Relaxed structures from a DFT study of Co(CO)3 adsorbed on Si-terminated CoSi2(111) precovered with 16.1 Si per nm²

They can include metastable forms and reference structures, such as a clean host or a free molecule. Learned potentials proposed many of the starting structures, and made any amorphous part.

A slab (C3Co37O3Si90), relaxed in rev-vdW-DF2 with the first 54 atoms held:
133
Lattice="11.3475 0 0 -5.6737 9.8272 0 0 0 30" pbc="T T F"
Si 0 2.184 6
Si 3.783 2.184 6
Si 7.565 2.184 6
Si -1.891 5.46 6
Si 1.891 5.46 6
Si 5.674 5.46 6
Si -3.782 8.735 6
Si 0 8.735 6
Si 3.783 8.735 6
Co 1.891 1.092 6.772
Co 5.674 1.092 6.772
Co 9.456 1.092 6.772
Co 0 4.368 6.772
Co 3.783 4.368 6.772
Co 7.565 4.368 6.772
Co -1.891 7.643 6.772
Co 1.891 7.643 6.772
Co 5.674 7.643 6.772
Si 0 0 7.544
Si 3.783 0 7.544
Si 7.565 0 7.544
Si -1.891 3.276 7.544
Si 1.891 3.276 7.544
Si 5.674 3.276 7.544
Si -3.783 6.552 7.544
Si 0 6.552 7.544
Si 3.783 6.552 7.544
Si 1.891 1.092 9.088
Si 5.674 1.092 9.088
Si 9.456 1.092 9.088
Si 0 4.368 9.088
Si 3.783 4.368 9.088
Si 7.565 4.368 9.088
Si -1.891 7.643 9.088
Si 1.891 7.643 9.088
Si 5.674 7.643 9.088
Co 0 0 9.861
Co 3.783 0 9.861
Co 7.565 0 9.861
Co -1.891 3.276 9.861
Co 1.891 3.276 9.861
Co 5.674 3.276 9.861
Co -3.783 6.552 9.861
Co 0 6.552 9.861
Co 3.783 6.552 9.861
Si 0 2.184 10.633
Si 3.783 2.184 10.633
Si 7.565 2.184 10.633
Si -1.891 5.46 10.633
Si 1.891 5.46 10.633
Si 5.674 5.46 10.633
Si -3.782 8.735 10.633
Si 0 8.735 10.633
Si 3.783 8.735 10.633
Si -1.86 3.258 12.178
Si 1.921 3.265 12.181
Si 5.704 3.263 12.182
Si -3.758 6.533 12.18
Si 0.035 6.535 12.181
Si 3.814 6.533 12.184
Si -5.658 9.809 12.185
Si -1.861 9.809 12.18
Si 1.935 9.809 12.186
Co 0.023 2.173 12.945
Co 3.808 2.17 12.945
Co 7.595 2.173 12.943
Co -1.865 5.441 12.937
Co -3.773 8.722 12.943
Co 0.044 8.723 12.943
Co 1.92 5.449 12.956
Co 5.698 5.448 12.955
Co 3.808 8.704 12.98
Si 1.907 1.085 13.697
Si 5.699 1.087 13.696
Si 9.477 1.074 13.707
Si 0.023 4.356 13.708
Si 3.803 4.357 13.712
Si 7.585 4.356 13.709
Si -1.87 7.637 13.654
Si 1.912 7.627 13.749
Si 5.693 7.626 13.749
Si 0.008 2.177 15.242
Si 3.805 2.185 15.242
Si 7.6 2.178 15.241
Si -1.869 5.447 15.222
Si -3.783 8.748 15.233
Si 0.045 8.749 15.233
Si 1.924 5.446 15.252
Si 5.685 5.444 15.251
Si 3.804 8.691 15.291
Co 1.892 1.103 16.039
Co 5.714 1.103 16.037
Co 9.476 1.062 16.04
Co -1.87 7.672 15.961
Co 0.014 4.369 16.063
Co 3.803 4.362 16.064
Co 7.593 4.37 16.064
Co 1.886 7.612 16.142
Co 5.718 7.612 16.141
Si 3.801 0.033 16.701
Si -0.029 6.549 16.676
Si -3.717 6.55 16.68
Si -1.873 3.246 16.763
Si 1.908 3.275 16.777
Si 5.694 3.275 16.776
Si 3.8 6.533 16.831
Si -5.653 9.815 16.794
Si 1.905 9.816 16.792
Si -1.872 7.683 18.239
Si 9.474 1.022 18.362
Si 1.905 1.085 18.36
Si 5.699 1.084 18.359
Si 0.011 4.294 18.378
Si 3.803 4.338 18.387
Si 7.594 4.291 18.381
Si 1.866 7.607 18.495
Si 5.741 7.603 18.495
Si -1.87 9.814 19.34
Si 1.919 3.242 19.434
Si 5.685 3.239 19.434
Si 9.478 3.186 19.377
Si -3.636 6.456 19.376
Si -0.108 6.464 19.371
Si 3.802 6.509 19.443
Si -5.644 9.824 19.427
Si 1.898 9.824 19.432
Co -1.874 6.73 21.031
C -0.526 7.581 21.78
C -3.162 7.687 21.759
C -1.926 5.154 21.899
O -3.965 8.289 22.333
O 0.31 8.125 22.365
O -1.969 4.313 22.686

A slab (C3Co37O3Si90), relaxed in rev-vdW-DF2 with the first 54 atoms held:
133
Lattice="11.3475 0 0 -5.6737 9.8272 0 0 0 30" pbc="T T F"
Si 0 2.184 6
Si 3.783 2.184 6
Si 7.565 2.184 6
Si -1.891 5.46 6
Si 1.891 5.46 6
Si 5.674 5.46 6
Si -3.782 8.735 6
Si 0 8.735 6
Si 3.783 8.735 6
Co 1.891 1.092 6.772
Co 5.674 1.092 6.772
Co 9.456 1.092 6.772
Co 0 4.368 6.772
Co 3.783 4.368 6.772
Co 7.565 4.368 6.772
Co -1.891 7.643 6.772
Co 1.891 7.643 6.772
Co 5.674 7.643 6.772
Si 0 0 7.544
Si 3.783 0 7.544
Si 7.565 0 7.544
Si -1.891 3.276 7.544
Si 1.891 3.276 7.544
Si 5.674 3.276 7.544
Si -3.783 6.552 7.544
Si 0 6.552 7.544
Si 3.783 6.552 7.544
Si 1.891 1.092 9.088
Si 5.674 1.092 9.088
Si 9.456 1.092 9.088
Si 0 4.368 9.088
Si 3.783 4.368 9.088
Si 7.565 4.368 9.088
Si -1.891 7.643 9.088
Si 1.891 7.643 9.088
Si 5.674 7.643 9.088
Co 0 0 9.861
Co 3.783 0 9.861
Co 7.565 0 9.861
Co -1.891 3.276 9.861
Co 1.891 3.276 9.861
Co 5.674 3.276 9.861
Co -3.783 6.552 9.861
Co 0 6.552 9.861
Co 3.783 6.552 9.861
Si 0 2.184 10.633
Si 3.783 2.184 10.633
Si 7.565 2.184 10.633
Si -1.891 5.46 10.633
Si 1.891 5.46 10.633
Si 5.674 5.46 10.633
Si -3.782 8.735 10.633
Si 0 8.735 10.633
Si 3.783 8.735 10.633
Si -1.869 3.248 12.183
Si 1.913 3.265 12.182
Si 5.693 3.265 12.182
Si -3.768 6.535 12.175
Si 0.025 6.537 12.177
Si 3.803 6.537 12.182
Si -5.665 9.822 12.181
Si -1.869 9.823 12.175
Si 1.926 9.822 12.183
Co -1.873 5.425 12.934
Co -3.781 8.735 12.934
Co 0.039 8.736 12.934
Co 0.024 2.176 12.964
Co 3.801 2.174 12.957
Co 7.578 2.176 12.962
Co 1.91 5.449 12.958
Co 5.691 5.449 12.957
Co 3.801 8.719 12.964
Si -1.875 7.634 13.602
Si 1.905 1.09 13.723
Si 5.688 1.091 13.724
Si 9.471 1.084 13.716
Si 0.02 4.356 13.722
Si 3.797 4.359 13.712
Si 7.574 4.356 13.724
Si 1.911 7.631 13.722
Si 5.682 7.632 13.723
Si 3.794 2.197 15.249
Si -1.883 5.414 15.213
Si 1.918 5.444 15.25
Si 5.668 5.443 15.249
Si -3.808 8.75 15.211
Si 0.044 8.751 15.213
Si 0.015 2.181 15.262
Si 7.568 2.182 15.262
Si 3.792 8.724 15.262
Co -1.884 7.639 15.883
Co 1.904 1.084 16.103
Co 5.678 1.083 16.109
Co 9.463 1.088 16.052
Co 0.008 4.369 16.106
Co 3.791 4.363 16.069
Co 7.574 4.369 16.109
Co 1.894 7.636 16.106
Co 5.687 7.636 16.103
Si -3.756 6.559 16.61
Si -0.014 6.56 16.606
Si -1.885 9.8 16.611
Si -1.883 3.266 16.796
Si 1.907 3.276 16.797
Si 5.674 3.275 16.799
Si 3.79 6.538 16.797
Si -5.671 9.825 16.792
Si 1.904 9.825 16.796
Si -1.881 7.638 18.108
Si 1.876 1.085 18.437
Si 5.723 1.085 18.443
Si 9.468 1.085 18.362
Si -0.003 4.333 18.441
Si 7.596 4.329 18.443
Si 3.797 4.36 18.391
Si 1.919 7.663 18.441
Si 5.672 7.66 18.437
Si -3.692 6.584 19.296
Si -0.067 6.59 19.295
Si -1.874 9.733 19.296
Si 11.319 0.016 19.443
Si 7.625 0.015 19.452
Si 9.473 3.216 19.452
Si 1.917 3.273 19.455
Si 5.678 3.274 19.46
Si 3.797 6.53 19.455
Co -1.881 7.637 20.836
C -1.888 6.068 21.691
C -3.242 8.43 21.679
C -0.52 8.419 21.692
O -1.895 5.15 22.383
O -4.04 8.895 22.364
O 0.275 8.878 22.385

A slab (C3Co37O3Si90), relaxed in rev-vdW-DF2 with the first 54 atoms held:
133
Lattice="11.3475 0 0 -5.6737 9.8272 0 0 0 30" pbc="T T F"
Si 0 2.184 6
Si 3.783 2.184 6
Si 7.565 2.184 6
Si -1.891 5.46 6
Si 1.891 5.46 6
Si 5.674 5.46 6
Si -3.782 8.735 6
Si 0 8.735 6
Si 3.783 8.735 6
Co 1.891 1.092 6.772
Co 5.674 1.092 6.772
Co 9.456 1.092 6.772
Co 0 4.368 6.772
Co 3.783 4.368 6.772
Co 7.565 4.368 6.772
Co -1.891 7.643 6.772
Co 1.891 7.643 6.772
Co 5.674 7.643 6.772
Si 0 0 7.544
Si 3.783 0 7.544
Si 7.565 0 7.544
Si -1.891 3.276 7.544
Si 1.891 3.276 7.544
Si 5.674 3.276 7.544
Si -3.783 6.552 7.544
Si 0 6.552 7.544
Si 3.783 6.552 7.544
Si 1.891 1.092 9.088
Si 5.674 1.092 9.088
Si 9.456 1.092 9.088
Si 0 4.368 9.088
Si 3.783 4.368 9.088
Si 7.565 4.368 9.088
Si -1.891 7.643 9.088
Si 1.891 7.643 9.088
Si 5.674 7.643 9.088
Co 0 0 9.861
Co 3.783 0 9.861
Co 7.565 0 9.861
Co -1.891 3.276 9.861
Co 1.891 3.276 9.861
Co 5.674 3.276 9.861
Co -3.783 6.552 9.861
Co 0 6.552 9.861
Co 3.783 6.552 9.861
Si 0 2.184 10.633
Si 3.783 2.184 10.633
Si 7.565 2.184 10.633
Si -1.891 5.46 10.633
Si 1.891 5.46 10.633
Si 5.674 5.46 10.633
Si -3.782 8.735 10.633
Si 0 8.735 10.633
Si 3.783 8.735 10.633
Si -1.86 3.258 12.178
Si 1.921 3.264 12.181
Si 5.704 3.262 12.182
Si -3.758 6.533 12.18
Si 0.035 6.535 12.181
Si 3.814 6.533 12.184
Si -5.657 9.809 12.184
Si -1.861 9.809 12.18
Si 1.936 9.808 12.186
Co 0.023 2.173 12.946
Co 3.808 2.17 12.945
Co 7.596 2.173 12.942
Co -1.865 5.44 12.937
Co -3.773 8.721 12.944
Co 0.044 8.723 12.942
Co 1.92 5.449 12.956
Co 5.698 5.448 12.955
Co 3.808 8.704 12.98
Si 1.907 1.085 13.697
Si 5.699 1.087 13.696
Si 9.477 1.074 13.707
Si 0.023 4.356 13.707
Si 3.803 4.357 13.712
Si 7.585 4.356 13.709
Si -1.87 7.637 13.653
Si 1.912 7.626 13.748
Si 5.693 7.626 13.75
Si 0.008 2.176 15.242
Si 3.805 2.184 15.242
Si 7.601 2.178 15.24
Si -1.869 5.447 15.221
Si -3.783 8.748 15.234
Si 0.045 8.749 15.233
Si 1.924 5.445 15.252
Si 5.685 5.444 15.251
Si 3.805 8.69 15.291
Co 1.892 1.102 16.04
Co 5.715 1.104 16.036
Co 9.476 1.061 16.04
Co -1.869 7.672 15.961
Co 0.014 4.368 16.062
Co 3.803 4.361 16.064
Co 7.594 4.37 16.064
Co 1.886 7.612 16.141
Co 5.719 7.611 16.142
Si 3.802 0.032 16.701
Si -3.717 6.55 16.68
Si -0.029 6.549 16.676
Si -1.873 3.246 16.763
Si 1.908 3.275 16.777
Si 5.694 3.275 16.776
Si 3.799 6.533 16.831
Si -5.653 9.815 16.794
Si 1.904 9.816 16.792
Si -1.875 7.683 18.239
Si 9.472 1.023 18.363
Si 1.905 1.085 18.361
Si 5.699 1.085 18.357
Si 0.01 4.295 18.378
Si 3.802 4.338 18.387
Si 7.593 4.293 18.381
Si 1.862 7.607 18.494
Si 5.739 7.603 18.497
Si -1.868 9.815 19.339
Si 1.917 3.243 19.434
Si 5.684 3.24 19.433
Si 9.477 3.187 19.377
Si -3.639 6.458 19.379
Si -0.113 6.465 19.37
Si 3.798 6.509 19.443
Si -5.647 9.824 19.427
Si 1.895 9.824 19.433
Co -1.884 6.724 21.035
C -0.491 7.487 21.798
C -3.117 7.759 21.751
C -2.018 5.151 21.898
O -3.89 8.402 22.319
O 0.369 7.981 22.391
O -2.128 4.311 22.679

A slab (C3Co37O3Si90), relaxed in rev-vdW-DF2 with the first 54 atoms held:
133
Lattice="11.3475 0 0 -5.6737 9.8272 0 0 0 30" pbc="T T F"
Si 0 2.184 6
Si 3.783 2.184 6
Si 7.565 2.184 6
Si -1.891 5.46 6
Si 1.891 5.46 6
Si 5.674 5.46 6
Si -3.782 8.735 6
Si 0 8.735 6
Si 3.783 8.735 6
Co 1.891 1.092 6.772
Co 5.674 1.092 6.772
Co 9.456 1.092 6.772
Co 0 4.368 6.772
Co 3.783 4.368 6.772
Co 7.565 4.368 6.772
Co -1.891 7.643 6.772
Co 1.891 7.643 6.772
Co 5.674 7.643 6.772
Si 0 0 7.544
Si 3.783 0 7.544
Si 7.565 0 7.544
Si -1.891 3.276 7.544
Si 1.891 3.276 7.544
Si 5.674 3.276 7.544
Si -3.783 6.552 7.544
Si 0 6.552 7.544
Si 3.783 6.552 7.544
Si 1.891 1.092 9.088
Si 5.674 1.092 9.088
Si 9.456 1.092 9.088
Si 0 4.368 9.088
Si 3.783 4.368 9.088
Si 7.565 4.368 9.088
Si -1.891 7.643 9.088
Si 1.891 7.643 9.088
Si 5.674 7.643 9.088
Co 0 0 9.861
Co 3.783 0 9.861
Co 7.565 0 9.861
Co -1.891 3.276 9.861
Co 1.891 3.276 9.861
Co 5.674 3.276 9.861
Co -3.783 6.552 9.861
Co 0 6.552 9.861
Co 3.783 6.552 9.861
Si 0 2.184 10.633
Si 3.783 2.184 10.633
Si 7.565 2.184 10.633
Si -1.891 5.46 10.633
Si 1.891 5.46 10.633
Si 5.674 5.46 10.633
Si -3.782 8.735 10.633
Si 0 8.735 10.633
Si 3.783 8.735 10.633
Si -1.873 3.266 12.18
Si 1.911 3.264 12.181
Si 5.693 3.256 12.185
Si -3.76 6.538 12.18
Si 0.017 6.54 12.18
Si 3.799 6.537 12.178
Si -5.653 9.82 12.178
Si -1.865 9.821 12.185
Si 1.897 9.824 12.181
Co 0.02 2.173 12.95
Co 1.911 5.448 12.95
Co 5.692 5.436 12.944
Co -3.753 8.73 12.943
Co 3.785 8.734 12.932
Co 3.797 2.176 12.962
Co 7.583 2.176 12.96
Co -1.873 5.449 12.954
Co 0.015 8.723 12.959
Si 5.686 7.636 13.644
Si 1.909 1.088 13.722
Si 5.689 1.083 13.725
Si 9.467 1.094 13.713
Si 0.012 4.36 13.704
Si 3.795 4.355 13.725
Si 7.586 4.357 13.721
Si -1.872 7.63 13.72
Si 1.894 7.633 13.711
Si 0.011 2.209 15.233
Si -1.872 5.448 15.247
Si 1.875 5.438 15.233
Si 5.694 5.423 15.222
Si -3.74 8.736 15.22
Si 3.742 8.759 15.199
Si 3.789 2.181 15.26
Si 7.573 2.184 15.256
Si 0.002 8.729 15.255
Co 5.656 7.654 15.962
Co 1.894 1.083 16.104
Co 5.679 1.089 16.076
Co 9.462 1.092 16.094
Co 0.008 4.363 16.065
Co 3.791 4.372 16.109
Co 7.574 4.371 16.097
Co -1.89 7.634 16.097
Co 1.892 7.639 16.088
Si 11.346 -0.001 16.543
Si 3.781 6.556 16.545
Si 7.545 6.563 16.672
Si -1.876 3.28 16.788
Si 1.892 3.275 16.794
Si 5.688 3.268 16.8
Si 0.004 6.536 16.787
Si -1.877 9.818 16.799
Si 1.894 9.825 16.795
Si 5.691 7.626 18.171
Si 2 1.081 18.43
Si 5.713 1.066 18.401
Si 9.455 1.069 18.418
Si 0.035 4.343 18.383
Si 3.838 4.266 18.436
Si 7.59 4.288 18.426
Si -1.81 7.656 18.426
Si 1.906 7.651 18.41
Si -3.753 6.532 19.264
Si 3.837 6.495 19.277
Si -5.602 9.793 19.28
Si -1.831 3.246 19.457
Si 5.727 3.207 19.498
Si 1.914 3.251 19.466
Si 0.054 6.508 19.456
Si -1.81 9.809 19.497
Si 1.913 9.808 19.478
Co 5.765 7.579 20.55
C 4.158 6.985 21.231
C 5.607 9.277 21.248
C 6.794 6.904 21.804
O 11.164 0.103 22.22
O 3.489 6.845 22.189
O 7.407 6.493 22.69

A slab (C3Co37O3Si90), relaxed in rev-vdW-DF2 with the first 54 atoms held:
133
Lattice="11.3475 0 0 -5.6737 9.8272 0 0 0 30" pbc="T T F"
Si 0 2.184 6
Si 3.783 2.184 6
Si 7.565 2.184 6
Si -1.891 5.46 6
Si 1.891 5.46 6
Si 5.674 5.46 6
Si -3.782 8.735 6
Si 0 8.735 6
Si 3.783 8.735 6
Co 1.891 1.092 6.772
Co 5.674 1.092 6.772
Co 9.456 1.092 6.772
Co 0 4.368 6.772
Co 3.783 4.368 6.772
Co 7.565 4.368 6.772
Co -1.891 7.643 6.772
Co 1.891 7.643 6.772
Co 5.674 7.643 6.772
Si 0 0 7.544
Si 3.783 0 7.544
Si 7.565 0 7.544
Si -1.891 3.276 7.544
Si 1.891 3.276 7.544
Si 5.674 3.276 7.544
Si -3.783 6.552 7.544
Si 0 6.552 7.544
Si 3.783 6.552 7.544
Si 1.891 1.092 9.088
Si 5.674 1.092 9.088
Si 9.456 1.092 9.088
Si 0 4.368 9.088
Si 3.783 4.368 9.088
Si 7.565 4.368 9.088
Si -1.891 7.643 9.088
Si 1.891 7.643 9.088
Si 5.674 7.643 9.088
Co 0 0 9.861
Co 3.783 0 9.861
Co 7.565 0 9.861
Co -1.891 3.276 9.861
Co 1.891 3.276 9.861
Co 5.674 3.276 9.861
Co -3.783 6.552 9.861
Co 0 6.552 9.861
Co 3.783 6.552 9.861
Si 0 2.184 10.633
Si 3.783 2.184 10.633
Si 7.565 2.184 10.633
Si -1.891 5.46 10.633
Si 1.891 5.46 10.633
Si 5.674 5.46 10.633
Si -3.782 8.735 10.633
Si 0 8.735 10.633
Si 3.783 8.735 10.633
Si -1.866 3.261 12.181
Si 1.922 3.259 12.182
Si 5.699 3.252 12.179
Si -3.749 6.541 12.179
Si 0.035 6.549 12.184
Si 3.811 6.535 12.178
Si -5.644 9.809 12.182
Si -1.864 9.812 12.185
Si 1.911 9.798 12.184
Co 0.025 2.17 12.945
Co 7.583 2.152 12.945
Co 1.92 5.448 12.944
Co 5.696 5.446 12.937
Co -1.855 5.46 12.945
Co 3.807 8.716 12.944
Co 3.808 2.167 12.954
Co -3.755 8.722 12.954
Co 0.008 8.731 12.98
Si 1.911 1.08 13.712
Si 9.479 1.074 13.696
Si 0.027 4.357 13.696
Si 3.8 4.356 13.707
Si 7.589 4.354 13.656
Si 1.904 7.636 13.708
Si 5.692 7.634 13.707
Si 5.686 1.085 13.751
Si -1.879 7.636 13.751
Si 7.593 2.141 15.236
Si 0.029 2.167 15.242
Si 5.693 5.448 15.221
Si -1.84 5.456 15.236
Si 1.921 5.459 15.241
Si 3.798 8.71 15.241
Si 3.793 2.165 15.251
Si -3.761 8.736 15.251
Si -0.011 8.742 15.291
Co 9.482 1.054 16.038
Co 7.614 4.339 15.965
Co 0.046 4.364 16.038
Co 1.89 7.644 16.041
Co 1.913 1.079 16.065
Co 5.684 1.114 16.145
Co 3.813 4.358 16.059
Co -1.906 7.623 16.145
Co 5.697 7.622 16.059
Si -1.841 3.247 16.702
Si 5.717 3.305 16.682
Si 7.561 6.5 16.682
Si 1.915 3.264 16.774
Si 0.011 6.541 16.795
Si 3.781 6.552 16.758
Si -5.651 9.813 16.775
Si -1.884 9.823 16.833
Si 1.906 9.823 16.795
Si 7.628 4.331 18.243
Si 1.896 1.089 18.388
Si 9.477 1.072 18.36
Si 0.027 4.36 18.359
Si 3.756 4.391 18.374
Si 1.864 7.659 18.363
Si 5.64 7.655 18.374
Si 5.694 1.129 18.497
Si -1.913 7.607 18.497
Si -1.872 3.264 19.339
Si 0.005 0.006 19.433
Si 3.775 0.004 19.45
Si 1.889 3.268 19.433
Si 5.69 3.407 19.375
Si 0.025 6.526 19.432
Si 7.459 6.471 19.375
Si 3.743 6.574 19.37
Si 1.926 9.818 19.432
Co 6.789 4.814 21.031
C 6.922 3.22 21.77
C -3.122 5.51 21.776
C 5.416 5.597 21.894
O 7.016 2.224 22.349
O -2.219 5.936 22.358
O 4.688 6.011 22.686
